Relaxed structures from a DFT study of randomly placed Al vacancies in Al3Lu (Pm-3m); 5.8 per 100 lattice sites, or 8% of the Al sites

They can include metastable forms, forms that only their symmetry keeps from distorting, and reference structures, such as a clean host or a free molecule. Many lattices were held, and may come from another functional. Learned potentials proposed many of the starting structures, and made any amorphous part.

A periodic cell (144 Al and 52 Lu atoms), relaxed in PBEsol with the lattice free:
196
Lattice="-0.0018 -12.448 -8.3418 -0.0034 -8.2843 12.4913 -16.657 -0.0037 0.002" pbc="T T T"
Lu -4.2 -12.455 -8.287
Al -10.409 -12.451 -6.258
Al -14.54 -12.381 -6.262
Al -2.091 -12.438 -6.257
Al -6.296 -12.435 -6.234
Al -4.214 -10.375 -6.239
Al -12.444 -10.348 -6.241
Al -8.334 -10.341 -6.248
Al -14.54 -14.5 -4.184
Al -6.308 -14.522 -4.202
Al -2.076 -14.494 -4.196
Lu -12.458 -12.463 -4.172
Lu -8.361 -12.454 -4.153
Lu -4.186 -12.46 -4.188
Lu -16.643 -12.428 -4.206
Al -14.547 -10.383 -4.176
Al -10.426 -10.368 -4.172
Al -6.261 -10.357 -4.17
Al -2.067 -10.356 -4.197
Lu -4.159 -8.28 -4.151
Lu -12.553 -8.259 -4.117
Lu -8.344 -8.281 -4.126
Lu -16.577 -8.237 -4.116
Al -10.425 -6.222 -4.145
Al -6.251 -6.191 -4.123
Al -14.588 -16.563 -2.101
Al -12.474 -14.524 -2.094
Al -8.318 -14.549 -2.1
Al -4.175 -14.52 -2.118
Al -0.014 -14.511 -2.104
Al -14.572 -12.473 -2.103
Al -10.415 -12.452 -2.08
Al -6.253 -12.444 -2.08
Al -2.085 -12.424 -2.108
Al -16.645 -10.366 -2.122
Al -12.52 -10.375 -2.095
Al -8.338 -10.373 -2.072
Al -4.153 -10.367 -2.09
Al -10.451 -8.301 -2.066
Al -6.244 -8.29 -2.061
Al -2.055 -8.295 -2.085
Al -8.326 -6.199 -2.053
Al -4.149 -6.188 -2.056
Al -14.564 -4.112 -2.072
Al -10.404 -4.137 -2.084
Al -2.085 -4.109 -2.069
Al -12.503 -6.186 -2.036
Al -0.02 -6.136 -2.042
Al -6.254 -4.115 -2.046
Lu -8.327 -16.669 -0.088
Al -10.401 -2.051 -0.053
Lu -12.512 -16.598 -0.027
Lu -4.16 -16.628 -0.048
Lu -0.005 -16.602 -0.007
Al -6.264 -14.553 -0.006
Al -14.575 -14.524 -0.014
Al -10.398 -14.542 -0.026
Al -2.098 -14.529 -0.028
Lu -12.488 -12.452 -0.012
Lu -8.306 -12.456 -0.005
Lu -4.194 -12.451 -0.004
Lu -0.012 -12.445 -0.018
Al -14.579 -10.381 -0.028
Al -10.411 -10.376 0.006
Al -6.249 -10.354 0.013
Al -2.088 -10.367 -0.012
Lu -16.637 -8.286 -0.021
Lu -12.522 -8.298 -0.003
Lu -8.337 -8.281 0.011
Lu -4.156 -8.275 0.006
Al -14.58 -6.201 -0.022
Al -10.431 -6.212 0.031
Al -6.245 -6.191 -0.006
Al -2.068 -6.186 0.008
Lu -16.646 -4.081 0.008
Lu -12.488 -4.121 0.007
Lu -8.346 -4.135 0.028
Al -14.544 -2.041 -0.024
Al -2.088 -2.037 -0.005
Lu -4.173 -4.1 0.051
Al -6.287 -2.056 0.093
Al -8.332 -18.655 2.037
Al -10.395 -16.58 2.036
Al -6.26 -16.593 2.036
Al -8.349 -14.584 1.979
Al -4.173 -14.567 2.021
Al -12.477 -14.532 2.048
Al -12.503 -18.659 2.052
Al -4.163 -18.683 2.083
Al -0.006 -18.697 2.079
Al -14.57 -16.609 2.065
Al -2.106 -16.604 2.071
Al -0.012 -14.535 2.06
Al -10.371 -12.457 2.06
Al -14.572 -12.445 2.07
Al -2.123 -12.447 2.07
Al -12.496 -10.387 2.077
Al -8.313 -10.384 2.082
Al -4.18 -10.367 2.071
Al -0.005 -10.372 2.075
Al -14.579 -8.295 2.076
Al -10.415 -8.325 2.085
Al -6.253 -8.257 2.088
Al -2.069 -8.302 2.08
Al -16.651 -6.21 2.084
Al -12.507 -6.215 2.088
Al -8.323 -6.206 2.119
Al -4.17 -6.183 2.093
Al -14.56 -4.157 2.083
Al -10.426 -4.104 2.093
Al -6.277 -4.115 2.106
Al -2.069 -4.104 2.078
Al -8.412 -2.058 2.098
Al -16.602 -2.021 2.062
Al -12.503 -2.044 2.063
Lu -12.463 -20.706 4.129
Lu -8.349 -20.701 4.146
Al -6.272 -18.623 4.15
Lu -12.457 -16.563 4.143
Lu -8.328 -16.488 4.146
Al -14.555 -14.543 4.121
Lu -8.254 -12.561 4.102
Lu -12.462 -12.496 4.141
Lu -4.249 -12.494 4.1
Lu -0.015 -12.479 4.148
Al -6.261 -10.376 4.097
Lu -4.151 -8.287 4.148
Lu -16.643 -4.113 4.149
Lu -4.157 -4.114 4.142
Lu -16.648 -20.711 4.157
Al -2.116 -18.66 4.172
Al -14.547 -18.645 4.19
Al -10.393 -18.605 4.159
Lu -4.213 -16.563 4.162
Lu -0.004 -16.618 4.154
Al -2.116 -14.53 4.179
Al -14.569 -10.415 4.202
Al -10.383 -10.433 4.164
Al -2.101 -10.388 4.159
Lu -16.625 -8.316 4.174
Lu -12.52 -8.312 4.158
Lu -8.346 -8.278 4.18
Al -14.584 -6.213 4.184
Al -10.448 -6.213 4.159
Al -6.242 -6.215 4.201
Al -2.057 -6.218 4.158
Lu -8.363 -4.16 4.185
Lu -12.489 -4.121 4.164
Al -14.553 -16.599 6.218
Al -0.008 -14.555 6.235
Al -12.494 -14.536 6.242
Al -14.567 -12.536 6.221
Al -10.396 -12.469 6.236
Al -6.249 -12.4 6.238
Al -2.115 -12.442 6.233
Al -12.497 -10.411 6.229
Al -8.335 -10.387 6.202
Al -4.178 -10.392 6.214
Al -10.461 -8.299 6.236
Al -6.223 -8.335 6.21
Al -2.045 -8.299 6.244
Al -16.627 -6.23 6.244
Al -12.571 -6.222 6.234
Al -4.114 -6.234 6.229
Al -10.448 -4.168 6.245
Al -6.229 -4.161 6.22
Al -2.065 -4.168 6.231
Al -6.27 -16.557 6.271
Al -2.072 -16.603 6.252
Al -10.419 -16.55 6.267
Al -8.326 -14.497 6.283
Al -4.194 -14.498 6.253
Al -16.657 -10.408 6.253
Al -2.07 -14.496 8.305
Lu -16.648 -12.465 8.323
Lu -12.501 -12.477 8.328
Lu -8.304 -12.41 8.337
Lu -4.202 -12.405 8.349
Al -14.558 -10.425 8.289
Al -10.388 -10.374 8.298
Al -2.111 -10.385 8.342
Lu -16.653 -8.343 8.347
Lu -12.514 -8.314 8.3
Lu -8.319 -8.292 8.283
Lu -4.172 -8.327 8.325
Al -6.223 -6.266 8.331
Al -14.587 -6.238 8.288
Al -10.437 -6.232 8.286
Al -2.074 -6.245 8.325
Al -12.457 -10.362 10.389
Al -8.297 -10.343 10.414
Al -14.561 -8.304 10.391
Al -10.399 -8.287 10.373
Al -6.259 -8.315 10.413
Al -2.107 -8.313 10.432
Al -4.225 -10.345 10.467

A periodic cell (144 Al and 52 Lu atoms), relaxed in PBEsol with the lattice free:
196
Lattice="-12.4363 -8.3037 -4.1762 -8.2928 4.1664 12.5058 -4.1623 12.4745 -8.3393" pbc="T T T"
Al -14.502 4.14 -10.423
Al -12.442 6.236 -10.438
Al -14.49 2.067 -8.356
Lu -12.407 4.117 -8.36
Al -14.503 6.201 -8.352
Al -14.511 -2.075 -8.307
Lu -16.582 4.155 -8.338
Al -10.41 6.231 -8.345
Lu -8.327 8.297 -8.332
Lu -12.597 8.378 -8.35
Al -6.232 10.369 -8.325
Lu -4.16 12.455 -8.325
Al -12.441 -2.066 -6.254
Al -14.536 0.001 -6.264
Al -10.36 -0.003 -6.253
Al -16.606 2.094 -6.254
Al -12.424 2.079 -6.259
Al -14.517 4.141 -6.272
Al -18.652 4.24 -6.258
Al -12.451 6.235 -6.284
Al -16.553 6.274 -6.278
Al -10.417 8.307 -6.26
Al -10.361 4.173 -6.236
Al -8.299 6.199 -6.244
Al -6.221 8.292 -6.228
Al -8.315 10.386 -6.234
Al -4.143 10.37 -6.243
Al -6.212 12.474 -6.232
Al -14.504 -2.062 -4.17
Al -10.357 -2.016 -4.178
Lu -16.623 0.008 -4.193
Lu -12.461 0.034 -4.191
Al -18.671 2.109 -4.192
Al -14.548 2.085 -4.174
Lu -4.177 4.104 -4.155
Lu -16.599 4.19 -4.168
Lu -12.466 4.159 -4.181
Al -10.358 6.214 -4.195
Al -6.217 6.168 -4.179
Al -18.651 6.294 -4.193
Al -14.513 6.252 -4.207
Lu -12.456 8.339 -4.201
Lu -8.273 8.289 -4.155
Lu -16.55 8.365 -4.184
Al -10.376 10.409 -4.179
Al -6.226 10.403 -4.154
Lu -8.294 12.501 -4.166
Lu -12.406 -4.145 -4.145
Lu -8.251 0.117 -4.143
Al -10.397 2.09 -4.145
Lu -8.247 4.046 -4.134
Lu -4.159 8.294 -4.142
Al -12.384 -6.221 -2.061
Al -14.436 -4.149 -2.055
Al -6.273 -4.144 -2.079
Al -16.598 -2.059 -2.086
Al -12.429 -2.017 -2.121
Al -8.31 -2.01 -2.114
Al -14.53 0.02 -2.095
Al -10.389 0.038 -2.121
Al -16.613 2.089 -2.096
Al -12.495 2.082 -2.092
Al -10.379 4.122 -2.107
Al -18.679 4.175 -2.077
Al -14.541 4.179 -2.091
Al -2.082 4.164 -2.059
Al -12.42 6.243 -2.114
Al -8.301 6.174 -2.105
Al -4.165 6.202 -2.072
Al -20.724 6.284 -2.096
Al -16.619 6.293 -2.101
Al -14.495 8.348 -2.127
Al -10.341 8.338 -2.121
Al -18.662 8.38 -2.111
Al -12.411 10.429 -2.107
Al -8.273 10.421 -2.103
Al -10.366 12.482 -2.092
Al -6.196 -0.027 -2.026
Al -4.162 2.064 -2.044
Al -6.178 4.103 -2.036
Lu -8.264 8.308 -0.06
Lu -16.586 8.393 -0.077
Al -10.35 10.406 -0.05
Al -14.446 -6.186 0.016
Lu -16.553 -4.129 0.007
Lu -12.233 -4.044 0.01
Al -14.472 -2.059 0.001
Al -6.261 -2.08 0.012
Lu -16.612 0.004 -0.005
Lu -12.422 -0.011 -0.001
Lu -8.329 -0.005 -0.022
Lu -4.132 -0.008 0.043
Al -18.701 2.07 -0.01
Al -14.537 2.08 0.002
Al -10.396 2.062 -0.043
Al -6.219 2.06 -0.005
Al -2.057 2.075 0.017
Lu -8.299 4.112 -0.036
Lu -4.118 4.142 0.042
Lu -20.734 4.162 0
Lu -16.642 4.177 0.004
Lu -12.466 4.158 -0.026
Al -22.802 6.219 -0.008
Al -10.364 6.231 -0.009
Al -6.219 6.2 -0.014
Al -18.672 6.281 0.002
Al -14.537 6.26 -0.029
Lu -12.421 8.331 -0.045
Lu -20.756 8.36 -0.047
Al -18.694 10.436 -0.03
Al -14.495 10.426 -0.03
Lu -12.439 12.49 0.005
Lu -8.292 12.507 -0.007
Al -10.381 14.574 -0.004
Al -8.307 2.075 2.036
Al -10.382 4.156 2.047
Al -20.754 6.274 2.028
Al -16.573 6.304 2.01
Al -18.669 8.337 2.029
Al -14.522 8.33 2.049
Al -10.361 8.323 2.037
Al -16.622 10.407 2.044
Al -16.558 -6.19 2.082
Al -14.441 -4.13 2.085
Al -16.574 -2.055 2.114
Al -8.284 -2.023 2.11
Al -18.682 -0.029 2.085
Al -14.52 0.04 2.105
Al -10.373 0.008 2.076
Al -6.234 0.004 2.091
Al -20.732 2.076 2.102
Al -16.64 2.079 2.082
Al -12.43 2.084 2.063
Al -4.136 2.086 2.105
Al -22.784 4.14 2.097
Al -14.555 4.17 2.063
Al -6.231 4.156 2.082
Al -12.454 6.247 2.054
Al -8.293 6.228 2.058
Al -6.246 8.315 2.058
Al -12.426 10.4 2.055
Al -8.324 10.396 2.057
Al -14.525 12.475 2.098
Al -10.369 12.453 2.081
Al -12.452 14.551 2.1
Al -12.482 -1.997 2.163
Lu -20.685 4.203 4.134
Lu -16.681 4.214 4.097
Lu -12.457 4.155 4.149
Al -14.553 6.25 4.112
Lu -16.618 8.315 4.135
Lu -12.421 8.33 4.142
Lu -16.579 -4.109 4.177
Al -18.677 -2.068 4.18
Al -14.483 -2.034 4.212
Al -10.336 -2.004 4.159
Lu -20.749 0.003 4.184
Lu -16.605 -0.001 4.19
Lu -12.411 0.065 4.203
Lu -8.314 0.066 4.174
Al -18.676 2.083 4.156
Al -14.533 2.108 4.171
Al -6.23 2.101 4.18
Lu -8.34 4.131 4.151
Al -10.386 6.229 4.155
Al -6.246 6.227 4.166
Lu -8.331 8.32 4.158
Al -14.498 10.379 4.181
Lu -12.423 12.441 4.18
Al -18.671 -4.118 6.247
Al -14.551 4.202 6.21
Al -16.621 6.249 6.208
Al -12.482 6.238 6.219
Al -8.305 6.228 6.249
Al -14.525 8.296 6.227
Al -20.766 -2.064 6.268
Al -18.672 0.035 6.27
Al -14.531 0.001 6.264
Al -10.351 0.009 6.292
Al -16.578 2.102 6.251
Al -12.466 2.087 6.287
Al -8.332 2.096 6.279
Al -10.393 4.145 6.266
Al -6.233 4.186 6.256
Al -10.375 8.342 6.262
Al -12.425 10.377 6.274
Al -18.673 -2.074 8.349
Lu -12.446 0.013 8.341
Al -14.539 2.126 8.329
Lu -12.484 4.196 8.348
Al -10.405 6.235 8.331
Lu -16.631 0.04 8.362
Al -10.389 2.09 8.395
Lu -8.321 4.162 8.352
Al -12.457 2.092 10.441
Al -10.39 4.15 10.442

A periodic cell (144 Al and 52 Lu atoms), relaxed in PBEsol with the lattice free:
196
Lattice="-4.1611 12.433 0.0055 0.0058 -0.0054 -16.6479 -16.6557 -4.148 0.0045" pbc="T T T"
Lu -16.619 -4.14 -16.611
Al -14.56 -2.069 -16.607
Lu -16.639 0.007 -16.627
Lu -12.488 0.005 -16.641
Lu -4.148 0.006 -16.637
Lu -16.645 4.129 -16.576
Lu -12.489 4.151 -16.617
Al -18.704 6.204 -16.598
Al -14.584 6.212 -16.572
Al -2.074 6.204 -16.638
Lu -16.648 8.287 -16.589
Lu -12.512 8.29 -16.624
Lu -8.313 8.335 -16.624
Lu -4.128 8.288 -16.626
Al -10.428 10.375 -16.623
Al -6.196 10.377 -16.614
Al -8.394 -2.066 -14.568
Al -6.261 -0.023 -14.588
Al -8.299 2.076 -14.576
Al -4.142 2.05 -14.594
Al -10.396 4.15 -14.569
Al -6.237 4.15 -14.596
Al -12.478 6.231 -14.55
Al -4.15 6.207 -14.572
Al -8.313 6.251 -14.586
Al -10.42 8.329 -14.579
Al -6.211 8.311 -14.576
Al -16.754 -2.063 -14.528
Al -12.403 -2.063 -14.539
Al -10.439 0.008 -14.533
Al -2.036 -0.006 -14.535
Al -14.569 0.094 -14.536
Al -16.656 2.035 -14.484
Al -12.499 2.059 -14.528
Al -14.56 4.123 -14.516
Al -2.061 4.135 -14.527
Al -18.72 4.151 -14.516
Al -16.647 6.219 -14.478
Al -18.719 8.185 -14.507
Al -14.597 8.294 -14.503
Al -4.109 10.377 -14.511
Al -14.576 -2.063 -12.928
Lu -8.33 0.004 -12.502
Lu -4.166 -0.006 -12.537
Al -10.416 2.062 -12.474
Al -6.259 2.063 -12.456
Lu -4.189 4.122 -12.51
Lu -12.441 4.174 -12.497
Lu -8.323 4.156 -12.504
Al -14.579 6.227 -12.472
Al -10.38 6.244 -12.455
Al -6.246 6.22 -12.517
Lu -12.481 8.299 -12.49
Lu -8.31 8.324 -12.545
Lu -4.153 8.268 -12.482
Al -10.412 10.374 -12.55
Al -6.206 10.385 -12.486
Al -10.401 -2.064 -12.433
Al -14.52 2.098 -12.425
Al -2.088 2.077 -12.442
Lu -16.641 4.084 -12.429
Al -18.722 6.191 -12.419
Al -2.083 6.163 -12.447
Lu -16.564 -4.059 -12.341
Lu -12.569 -0.065 -12.35
Lu -16.559 -0.039 -12.27
Lu -16.728 8.375 -12.33
Al -8.324 10.373 -10.472
Al -14.587 -1.919 -10.38
Al -10.381 0.012 -10.391
Al -6.247 -0.008 -10.431
Al -2.114 0.015 -10.419
Al -12.439 2.117 -10.422
Al -8.346 2.077 -10.392
Al -4.186 2.081 -10.387
Al -18.755 4.063 -10.392
Al -10.374 4.15 -10.388
Al -6.262 4.148 -10.415
Al -2.151 4.131 -10.372
Al -14.506 4.169 -10.434
Al -16.643 6.166 -10.406
Al -12.482 6.233 -10.407
Al -8.286 6.235 -10.411
Al -4.215 6.175 -10.407
Al -14.53 8.282 -10.4
Al -10.38 8.319 -10.431
Al -6.256 8.3 -10.435
Al -4.161 10.335 -10.408
Al -12.415 10.37 -10.422
Lu -16.589 -4.056 -8.466
Lu -16.538 0.023 -8.518
Lu -16.738 8.385 -8.499
Lu -12.589 -0.044 -8.445
Lu -16.604 4.025 -8.416
Al -18.723 6.171 -8.395
Al -14.582 6.209 -8.356
Al -10.373 -2.074 -8.336
Lu -8.314 -0.023 -8.319
Lu -4.193 -0.043 -8.331
Al -6.264 2.026 -8.324
Al -10.421 2.065 -8.308
Al -2.116 2.109 -8.348
Lu -12.47 4.156 -8.332
Lu -8.259 4.193 -8.277
Al -2.117 6.178 -8.315
Al -10.369 6.255 -8.325
Lu -4.213 8.248 -8.337
Lu -12.44 8.312 -8.334
Lu -8.321 8.321 -8.328
Al -6.234 10.367 -8.315
Lu -4.298 4.181 -8.248
Al -14.586 -2.046 -7.82
Al -16.635 6.21 -6.367
Al -16.77 -2.047 -6.266
Al -10.434 0.009 -6.271
Al -2.063 0.032 -6.271
Al -16.661 2.074 -6.27
Al -12.506 2.073 -6.27
Al -14.575 4.137 -6.282
Al -18.72 4.177 -6.299
Al -2.093 4.151 -6.281
Al -12.524 6.229 -6.267
Al -18.723 8.141 -6.288
Al -14.6 8.266 -6.302
Al -4.152 10.382 -6.305
Al -12.398 -2.095 -6.249
Al -6.249 -0.05 -6.217
Al -14.583 0.144 -6.25
Al -8.311 2.069 -6.241
Al -4.136 2.056 -6.226
Al -10.39 4.151 -6.244
Al -8.336 6.284 -6.198
Al -4.11 6.268 -6.191
Al -10.405 8.329 -6.213
Al -6.24 8.269 -6.216
Al -12.507 10.349 -6.226
Al -8.331 10.371 -6.213
Al -14.552 -2.11 -4.221
Al -10.43 -2.123 -4.165
Lu -16.644 0.02 -4.156
Lu -12.505 0.002 -4.159
Lu -8.358 -0.012 -4.157
Al -18.713 2.129 -4.184
Al -10.432 2.087 -4.188
Al -6.267 2.061 -4.171
Lu -4.164 4.145 -4.158
Lu -12.521 4.182 -4.171
Lu -8.324 4.162 -4.176
Lu -16.634 4.27 -4.174
Al -10.427 6.244 -4.16
Al -6.229 6.244 -4.175
Lu -16.651 8.151 -4.17
Lu -20.768 8.269 -4.165
Al -6.203 10.39 -4.188
Lu -4.153 0.026 -4.119
Al -14.587 2.133 -4.114
Al -2.059 2.08 -4.147
Lu -12.536 8.262 -4.149
Lu -8.319 8.336 -4.106
Lu -4.115 8.347 -4.145
Al -10.424 10.369 -4.116
Al -16.594 -2.072 -2.079
Al -12.518 -2.104 -2.085
Al -14.568 -0.005 -2.069
Al -10.434 0.011 -2.086
Al -6.268 0.033 -2.077
Al -2.045 0.027 -2.071
Al -16.661 2.109 -2.073
Al -12.498 2.098 -2.076
Al -8.372 2.084 -2.096
Al -2.061 4.148 -2.086
Al -18.703 4.158 -2.051
Al -10.427 4.161 -2.089
Al -6.253 4.153 -2.107
Al -12.52 6.222 -2.056
Al -8.306 6.237 -2.075
Al -4.156 6.209 -2.085
Al -18.712 8.279 -2.051
Al -14.594 8.261 -2.051
Al -10.427 8.304 -2.058
Al -6.217 8.303 -2.064
Al -12.468 10.361 -2.065
Al -14.583 4.181 -2.048
Al -16.643 6.211 -2.008
Al -8.335 10.411 -2.031
Al -4.157 10.387 -2.042
Al -10.421 -2.069 -0.022
Lu -8.367 0.013 0
Al -14.566 2.09 -0.019
Al -10.426 2.084 0.005
Al -6.26 2.075 -0.047
Al -2.067 2.078 -0.036
Lu -4.159 4.118 -0.029
Lu -8.337 4.161 -0.01
Al -10.413 6.241 -0.019
Al -6.236 6.23 -0.011
